Relaxed point defects in C2H2NS (P21/c)

Each is one defect in a periodic cell, named by the atoms that it adds and removes. Nearby atoms may have rearranged, and its site needn't be the most stable one. Unless it was free, the lattice is the bulk crystal's, which may come from another functional.

S in place of one C atom (C47H48N24S25, charge -1, atomic moments summing to 0.6 μB), loosely relaxed in r2SCAN+rVV10:
144
Lattice="-5.9362 0 9.5152 -6.6498 0 -9.4038 0 -14.5765 0" pbc="T T T"
H -7.226 -7.548 -8.229
C -5.97 -12.222 -8.012
C -6.915 -5.527 -7.898
C -6.031 -0.09 -7.753
N -7.427 -6.765 -7.576
N -7.221 -0.027 -7.25
H -6.861 -3.474 -7.189
C -6.706 -11.784 -6.958
C -7.274 -4.465 -7.022
H -7.089 -10.769 -6.931
H -7.484 -0.886 -6.771
C -8.272 -7.044 -6.548
S -4.561 -8.549 -6.234
C -8.109 -4.725 -5.983
N -8.599 -5.977 -5.77
N -4.449 -5.918 -5.795
S -6.938 -12.776 -5.564
H -4.468 -3.878 -5.411
H -8.421 -3.965 -5.273
H -5.048 -6.085 -4.964
S -3.758 -12.612 -4.917
H -9.205 -6.137 -4.944
S -8.622 -12.305 -4.671
S -6.818 -1.859 -4.479
H -5.747 -8.365 -4.367
H -6.442 -10.549 -4.005
H -3.795 -14.38 -3.588
N -6.35 -8.531 -3.538
H -8.127 -14.227 -3.435
C -2.617 -9.862 -3.294
C -6.797 -9.795 -3.309
C -3.558 -1.835 -3.243
C -7.856 -1.706 -3.188
S -10.397 -5.984 -3.06
S -6.155 -5.915 -3.044
N -4.05 -0.582 -2.948
C -6.707 -7.47 -2.768
N -8.339 -0.46 -2.83
C -2.524 -7.538 -2.746
H -3.644 -3.895 -2.551
H -7.931 -3.788 -2.563
C -4.012 -2.888 -2.401
C -8.287 -2.785 -2.365
C -7.623 -10.07 -2.266
C -3.474 -10.13 -2.275
H -7.986 -11.077 -2.096
H -3.84 -11.137 -2.108
C -4.951 -0.288 -1.975
C -9.183 -0.194 -1.794
S -5.508 -13.31 -1.719
N -7.554 -7.758 -1.746
N -3.385 -7.825 -1.735
S -9.703 -13.221 -1.45
S -1.406 -13.166 -1.55
C -3.883 -9.072 -1.418
C -8.031 -9.01 -1.412
C -4.905 -2.608 -1.418
C -9.127 -2.529 -1.329
N -5.365 -1.345 -1.229
H -7.773 -6.978 -1.097
H -3.609 -7.044 -1.089
N -9.56 -1.273 -1.065
N -1.103 -1.168 -0.945
H -5.298 -3.358 -0.739
H -9.495 -3.294 -0.652
H -0.909 -3.155 -0.38
H -5.983 -1.176 -0.412
S -0.632 -9.295 -0.19
H -10.129 -1.155 -0.177
S -4.901 -9.259 -0.111
S -9.027 -9.203 -0.092
H -1.723 -1.001 -0.132
H -6.649 -13.521 0.186
S -11.864 -5.351 0.284
S -3.537 -5.276 0.326
S -7.681 -5.244 0.291
H -2.517 -13.452 0.382
H -10.746 -13.557 0.506
H -7.315 -11.331 0.548
H -11.632 -11.501 0.735
H -3.081 -11.253 0.773
N -7.223 -13.348 1.031
N -3.172 -13.282 1.166
N -11.403 -13.48 1.29
C -7.658 -12.077 1.256
H -8.894 -7.479 1.328
H -4.771 -7.514 1.324
C -3.532 -12.002 1.415
S -7.085 -1.389 1.497
S -3.315 -1.35 1.453
C -4.546 -5.478 1.639
C -8.691 -5.437 1.607
S -11.014 -1.524 1.618
C -7.592 -14.405 1.8
C -3.649 -14.345 1.863
N -9.132 -6.695 1.964
N -5.008 -6.735 1.966
H -8.844 -3.354 2.211
C -8.453 -11.788 2.315
H -4.649 -3.406 2.299
C -4.398 -11.705 2.42
C -9.151 -4.371 2.423
H -8.799 -10.779 2.499
C -4.979 -4.421 2.483
H -4.697 -10.683 2.617
N -8.396 -14.099 2.852
N -4.461 -14.016 2.907
C -9.984 -6.988 2.982
C -5.86 -7.034 2.982
S -2.194 -8.589 3.13
C -8.816 -12.835 3.206
C -4.863 -12.746 3.264
S -6.377 -8.597 3.269
C -5.822 -4.705 3.51
C -9.993 -4.644 3.454
H -8.626 -0.3 3.49
H -4.721 -0.215 3.54
N -6.251 -5.974 3.737
H -6.2 -3.95 4.193
S -5.837 -12.52 4.604
H -6.838 -6.15 4.575
S -8.434 -2.041 5.002
S -4.494 -1.926 5.032
H -3.282 -8.442 5.056
H -7.491 -8.435 5.177
H -8.195 -10.621 5.532
H -3.918 -10.637 5.453
N -3.873 -8.613 5.893
H -5.738 -14.262 6.024
N -8.095 -8.601 6.005
C -4.296 -9.882 6.135
C -5.419 -1.693 6.403
S -7.902 -5.988 6.498
C -4.261 -7.549 6.643
N -5.917 -0.445 6.707
C -5.129 -10.162 7.17
H -5.373 -3.72 7.183
C -5.755 -2.717 7.329
H -5.462 -11.175 7.363
N -5.108 -7.845 7.663
C -6.742 -0.128 7.744
C -5.565 -9.101 8.008
H -5.342 -7.063 8.305
C -6.55 -2.422 8.392

S in place of one H atom (C48H47N24S25, charge +1), loosely relaxed in r2SCAN+rVV10:
144
Lattice="-5.9362 0 9.5152 -6.6498 0 -9.4038 0 -14.5765 0" pbc="T T T"
H -7.204 -7.594 -8.28
C -5.89 -12.206 -8.111
C -7.005 -5.545 -8.041
N -7.482 -6.789 -7.686
C -5.75 -14.521 -7.543
H -7.142 -3.452 -7.459
C -7.49 -4.459 -7.261
C -6.687 -11.93 -7.048
H -7.057 -10.927 -6.875
N -6.553 -14.225 -6.485
C -8.4 -4.7 -6.281
C -7.03 -12.974 -6.146
S -4.774 -8.335 -6.14
N -4.637 -5.682 -5.844
H -6.753 -0.427 -5.841
H -8.85 -3.92 -5.676
H -4.536 -3.643 -5.465
H -5.284 -5.801 -5.064
S -4.014 -12.528 -4.871
S -7.935 -12.779 -4.756
S -6.667 -2.271 -4.45
H -5.834 -8.042 -4.313
H -6.437 -10.264 -4.011
H -3.913 -14.262 -3.472
N -6.41 -8.248 -3.454
H -7.826 -0.013 -3.412
C -2.568 -9.909 -3.327
C -6.817 -9.55 -3.285
C -7.696 -2.066 -3.167
C -3.597 -1.699 -3.091
C -2.646 -7.566 -2.877
S -6.24 -5.649 -2.873
S -8.232 -4.768 -2.922
N -8.095 -0.803 -2.788
N -4.111 -0.453 -2.801
C -6.802 -7.283 -2.617
C -8.232 -3.143 -2.369
C -3.395 -10.201 -2.287
C -7.648 -9.882 -2.268
H -3.562 -3.735 -2.326
C -3.95 -2.735 -2.181
H -3.702 -11.221 -2.088
H -7.964 -10.911 -2.131
N -3.439 -7.88 -1.816
C -8.968 -0.494 -1.79
C -4.933 -0.142 -1.761
N -7.627 -7.599 -1.619
S -9.482 -13.518 -1.5
S -1.219 -13.266 -1.521
S -5.497 -13.17 -1.502
C -3.865 -9.145 -1.463
C -8.105 -8.882 -1.353
C -9.056 -2.833 -1.306
H -3.672 -7.1 -1.169
C -4.772 -2.444 -1.139
N -9.397 -1.561 -1.044
N -1.111 -1.306 -1.038
N -5.253 -1.188 -0.954
H -7.834 -6.848 -0.904
H -9.508 -3.588 -0.67
H -1.118 -3.331 -0.595
H -5.081 -3.183 -0.407
S -0.567 -9.404 -0.19
S -4.883 -9.339 -0.153
H -10.011 -1.375 -0.22
H -1.699 -1.125 -0.203
S -9.095 -9.148 -0.056
H -5.846 -1.014 -0.118
S -11.878 -5.391 0.201
S -3.607 -5.347 0.175
H -10.772 -13.642 0.355
H -2.365 -13.469 0.402
H -6.592 -13.362 0.425
S -7.684 -5.216 0.392
H -11.526 -11.455 0.683
H -3.076 -11.29 0.745
H -7.274 -11.179 0.788
N -11.36 -13.465 1.185
N -2.972 -13.306 1.227
H -4.836 -7.558 1.224
N -7.201 -13.198 1.25
C -3.427 -12.043 1.444
H -9.003 -7.385 1.444
C -7.655 -11.935 1.467
C -4.601 -5.519 1.505
C -8.748 -5.344 1.665
S -11.15 -1.499 1.675
S -2.772 -1.342 1.731
S -7.017 -1.235 1.735
N -5.083 -6.763 1.844
C -3.326 -14.364 2.004
C -7.578 -14.261 2.008
N -9.255 -6.572 2.029
H -4.619 -3.449 2.189
H -8.772 -3.248 2.245
C -5.007 -4.449 2.351
C -9.171 -4.237 2.441
C -4.274 -11.768 2.471
C -8.52 -11.667 2.48
H -4.652 -10.765 2.63
H -8.883 -10.662 2.656
C -1.721 -7.061 2.711
C -5.989 -7.029 2.823
N -4.174 -14.072 3.024
N -8.446 -13.973 3.013
C -10.16 -6.802 3.015
S -6.544 -8.579 3.105
S -2.21 -8.622 3.053
C -4.68 -12.826 3.331
C -8.939 -12.725 3.336
C -5.904 -4.698 3.341
N -2.162 -5.97 3.396
C -10.086 -4.438 3.423
N -6.403 -5.947 3.534
H -4.403 -0.278 3.666
H -8.666 -0.175 3.663
H -6.274 -3.932 4.017
H -2.858 -6.121 4.148
H -7.024 -6.109 4.347
S -5.711 -12.641 4.628
H -3.486 -8.479 4.87
H -7.593 -8.444 5.052
S -4.355 -2.064 5.055
S -8.564 -1.918 5.086
H -3.838 -10.712 5.441
H -8.099 -10.666 5.522
N -4.023 -8.668 5.738
N -8.144 -8.628 5.913
S -4.33 -6.034 5.921
H -5.564 -14.374 6.042
C -4.274 -9.957 6.088
S -8.199 -5.984 6.261
C -4.534 -7.612 6.423
C -5.371 -1.838 6.365
N -5.802 -0.571 6.692
H -5.536 -3.91 7.008
C -5.043 -10.255 7.169
C -5.834 -2.887 7.202
H -5.28 -11.283 7.416
N -5.251 -7.921 7.536
C -6.649 -0.256 7.711
C -5.561 -9.196 7.964
H -5.518 -7.13 8.148
C -6.658 -2.584 8.239

S in place of one H atom (C48H47N24S25, charge -1), loosely relaxed in r2SCAN+rVV10:
144
Lattice="-5.9362 0 9.5152 -6.6498 0 -9.4038 0 -14.5765 0" pbc="T T T"
H -7.193 -7.53 -8.147
C -5.938 -11.849 -7.988
C -6.882 -5.507 -7.83
C -5.976 -14.183 -7.492
N -7.384 -6.749 -7.494
H -6.903 -3.441 -7.15
C -6.816 -11.557 -6.989
C -7.264 -4.446 -6.969
H -7.143 -10.541 -6.812
N -6.871 -13.88 -6.516
C -8.228 -7.024 -6.464
S -4.547 -8.678 -6.268
C -7.324 -12.619 -6.198
C -8.089 -4.702 -5.918
H -7.126 -0.077 -5.853
N -4.423 -6.071 -5.737
N -8.543 -5.963 -5.679
H -4.38 -4.055 -5.227
H -8.402 -3.951 -5.201
S -3.995 -12.634 -4.928
S -8.413 -12.416 -4.948
H -4.938 -6.288 -4.863
H -9.151 -6.124 -4.852
S -7.056 -1.669 -4.498
H -5.637 -8.586 -4.321
H -6.617 -10.684 -4.079
H -3.905 -14.41 -3.51
N -6.276 -8.721 -3.515
H -8.319 -14.07 -3.45
C -6.875 -9.923 -3.35
C -2.509 -9.893 -3.423
C -3.664 -1.872 -3.225
C -8.029 -1.5 -3.151
S -10.473 -6.047 -3.071
N -4.167 -0.629 -2.9
C -2.375 -7.58 -2.832
S -5.618 -6.26 -2.797
N -8.518 -0.273 -2.802
C -6.473 -7.67 -2.672
S -7.819 -4.184 -2.65
H -3.768 -3.95 -2.617
C -3.345 -10.174 -2.39
C -4.136 -2.948 -2.437
C -7.739 -10.138 -2.323
C -8.393 -2.62 -2.306
H -3.73 -11.175 -2.237
H -8.213 -11.102 -2.184
C -5.061 -0.361 -1.916
N -3.181 -7.891 -1.784
C -9.33 -14.573 -1.747
N -7.416 -7.874 -1.704
S -5.573 -13.374 -1.603
S -1.392 -13.287 -1.625
S -9.891 -13.011 -1.45
C -3.718 -9.126 -1.505
C -5.067 -2.71 -1.47
C -8.038 -9.071 -1.431
C -9.191 -2.324 -1.22
N -5.497 -1.444 -1.217
H -7.588 -7.082 -1.056
H -3.409 -7.114 -1.138
N -1.134 -1.312 -1.099
N -9.632 -1.058 -0.975
H -5.495 -3.486 -0.846
H -0.966 -3.317 -0.587
H -9.52 -3.08 -0.514
H -6.117 -1.286 -0.403
H -1.751 -1.153 -0.28
S -4.754 -9.307 -0.21
S -0.686 -9.3 -0.14
S -9.071 -9.207 -0.129
H -10.216 -0.913 -0.132
S -3.401 -5.296 0.249
H -6.742 -13.542 0.254
H -2.503 -13.484 0.265
S -11.838 -5.339 0.347
S -7.694 -5.245 0.355
H -10.872 -13.285 0.457
H -7.443 -11.351 0.587
H -3.155 -11.291 0.627
H -11.445 -11.096 0.873
N -7.327 -13.361 1.093
N -3.107 -13.311 1.092
H -4.672 -7.536 1.206
N -11.482 -13.123 1.288
C -7.77 -12.094 1.306
C -3.542 -12.044 1.306
H -8.893 -7.532 1.315
C -4.431 -5.503 1.542
S -7.11 -1.385 1.626
S -2.965 -1.348 1.568
C -8.663 -5.5 1.675
N -4.915 -6.76 1.847
S -11.375 -1.166 1.76
C -7.659 -14.408 1.894
C -3.496 -14.369 1.85
N -9.125 -6.773 1.982
H -4.531 -3.442 2.224
C -4.4 -11.76 2.321
C -8.568 -11.799 2.365
C -4.873 -4.455 2.396
H -8.792 -3.451 2.386
H -8.917 -10.788 2.536
H -4.739 -10.747 2.498
C -9.117 -4.47 2.552
N -8.483 -14.099 2.932
N -4.355 -14.066 2.861
C -5.775 -7.063 2.855
C -9.968 -7.102 2.99
S -6.321 -8.622 3.118
C -8.957 -12.844 3.247
C -4.823 -12.809 3.182
S -2.172 -8.564 3.204
C -5.721 -4.744 3.416
H -4.58 -0.263 3.517
N -6.154 -6.014 3.628
C -9.943 -4.785 3.578
H -8.686 -0.293 3.598
H -6.098 -3.996 4.106
S -5.81 -12.596 4.511
H -6.747 -6.191 4.461
S -4.419 -1.975 4.949
H -7.404 -8.457 5.043
S -8.516 -2.019 5.027
H -3.358 -8.499 5.081
H -8.109 -10.639 5.379
H -3.981 -10.705 5.51
N -3.964 -8.672 5.904
N -7.98 -8.632 5.889
H -5.687 -14.336 5.956
C -4.369 -9.937 6.171
C -5.378 -1.778 6.296
S -7.802 -6.017 6.4
C -4.352 -7.591 6.641
N -5.882 -0.534 6.616
H -5.339 -3.826 7.031
C -5.207 -10.199 7.21
C -5.734 -2.829 7.187
H -5.535 -11.21 7.418
C -6.737 -0.253 7.634
N -5.181 -7.881 7.685
C -5.634 -9.129 8.041
C -6.577 -2.564 8.217
H -5.4 -7.093 8.321

S in place of one N atom (C48H48N23S25, charge -1), loosely relaxed in r2SCAN+rVV10:
144
Lattice="-5.9362 0 9.5152 -6.6498 0 -9.4038 0 -14.5765 0" pbc="T T T"
H -7.227 -7.523 -8.153
C -5.711 -12.017 -7.975
C -7.006 -5.481 -7.871
C -5.888 -14.428 -7.754
N -7.468 -6.733 -7.523
H -7.104 -3.404 -7.24
C -6.586 -11.681 -6.958
C -7.444 -4.413 -7.038
S -7.298 -14.278 -6.745
H -6.716 -10.625 -6.733
C -8.312 -7.023 -6.497
S -4.548 -8.55 -6.334
C -7.307 -12.601 -6.203
C -8.286 -4.685 -6.006
N -8.71 -5.954 -5.756
N -4.385 -5.939 -5.849
H -4.319 -3.913 -5.388
H -8.678 -3.923 -5.338
H -6.821 -0.956 -5.231
H -4.976 -6.116 -5.014
S -4.043 -12.613 -4.899
S -8.316 -12.376 -4.873
H -9.301 -6.126 -4.92
H -5.68 -8.398 -4.422
S -6.561 -2.038 -4.369
H -6.346 -10.597 -4.033
N -6.276 -8.566 -3.589
H -7.917 -14.271 -3.453
H -3.747 -14.302 -3.384
C -6.71 -9.835 -3.35
C -2.609 -9.904 -3.277
C -7.828 -1.796 -3.238
S -6.15 -5.937 -3.145
C -3.614 -1.778 -3.145
S -10.406 -6.007 -2.997
N -8.175 -0.501 -2.858
C -6.667 -7.498 -2.844
H -8.128 -3.877 -2.786
N -4.023 -0.509 -2.767
C -2.543 -7.576 -2.744
H -3.788 -3.85 -2.528
C -8.408 -2.858 -2.543
C -7.545 -10.107 -2.314
C -4.119 -2.835 -2.346
C -3.453 -10.177 -2.249
H -3.807 -11.186 -2.072
H -7.894 -11.116 -2.132
C -9.077 -0.223 -1.867
N -7.51 -7.788 -1.82
C -4.971 -0.215 -1.834
N -3.396 -7.865 -1.726
S -1.279 -13.218 -1.552
S -9.523 -13.227 -1.501
S -5.478 -13.228 -1.537
C -7.967 -9.044 -1.472
C -9.265 -2.597 -1.509
C -3.875 -9.118 -1.4
C -5.042 -2.565 -1.381
H -7.75 -7 -1.189
N -9.576 -1.294 -1.211
N -5.467 -1.289 -1.171
H -3.629 -7.081 -1.087
N -1.16 -1.265 -1.115
H -9.727 -3.354 -0.889
H -5.484 -3.322 -0.742
H -1.096 -3.288 -0.649
H -10.167 -1.128 -0.374
H -6.104 -1.119 -0.369
H -1.818 -1.108 -0.33
S -4.884 -9.307 -0.088
S -0.647 -9.303 -0.129
S -8.964 -9.236 -0.146
S -7.71 -5.221 0.181
H -2.569 -13.486 0.253
S -11.931 -5.3 0.332
S -3.619 -5.295 0.277
H -6.663 -13.421 0.361
H -10.616 -13.426 0.47
H -2.967 -11.271 0.777
H -7.219 -11.211 0.823
H -11.131 -11.267 0.954
N -3.172 -13.312 1.077
N -11.303 -13.306 1.238
N -7.255 -13.255 1.195
H -8.91 -7.473 1.203
H -4.81 -7.549 1.304
S -3.332 -1.382 1.336
C -3.441 -12.02 1.401
C -7.634 -11.975 1.471
C -8.678 -5.431 1.519
S -11.278 -1.413 1.471
S -7.23 -1.32 1.536
C -4.61 -5.506 1.601
C -3.676 -14.374 1.753
C -7.698 -14.33 1.892
N -5.05 -6.769 1.945
N -9.132 -6.693 1.854
H -8.766 -3.364 2.191
H -4.735 -3.438 2.256
C -9.092 -4.38 2.381
C -8.482 -11.711 2.5
C -4.248 -11.724 2.459
C -5.049 -4.456 2.451
H -8.792 -10.697 2.716
H -4.475 -10.697 2.716
N -4.484 -14.06 2.802
N -8.553 -14.042 2.911
C -9.959 -6.992 2.889
C -5.875 -7.079 2.981
C -4.787 -12.778 3.233
S -2.154 -8.585 3.223
C -8.965 -12.779 3.302
S -6.357 -8.647 3.289
C -9.905 -4.666 3.43
H -4.768 -0.266 3.412
C -5.866 -4.744 3.497
H -8.807 -0.253 3.527
N -6.266 -6.021 3.74
H -6.24 -3.991 4.185
S -5.77 -12.574 4.575
H -6.843 -6.199 4.585
S -4.45 -1.96 4.929
H -3.287 -8.463 5.125
S -8.528 -1.97 5.063
H -7.5 -8.472 5.182
H -3.936 -10.666 5.515
H -8.177 -10.664 5.555
H -5.595 -14.295 6.012
N -8.106 -8.637 6.009
N -3.885 -8.635 5.956
C -4.312 -9.906 6.193
C -5.401 -1.762 6.289
S -7.939 -6.02 6.491
C -4.27 -7.571 6.706
N -5.816 -0.496 6.661
H -5.475 -3.824 6.965
C -5.817 -2.812 7.147
C -5.152 -10.177 7.226
H -5.492 -11.188 7.415
N -5.114 -7.86 7.73
C -6.692 -0.201 7.663
C -5.581 -9.116 8.069
C -6.656 -2.535 8.183
H -5.351 -7.075 8.365
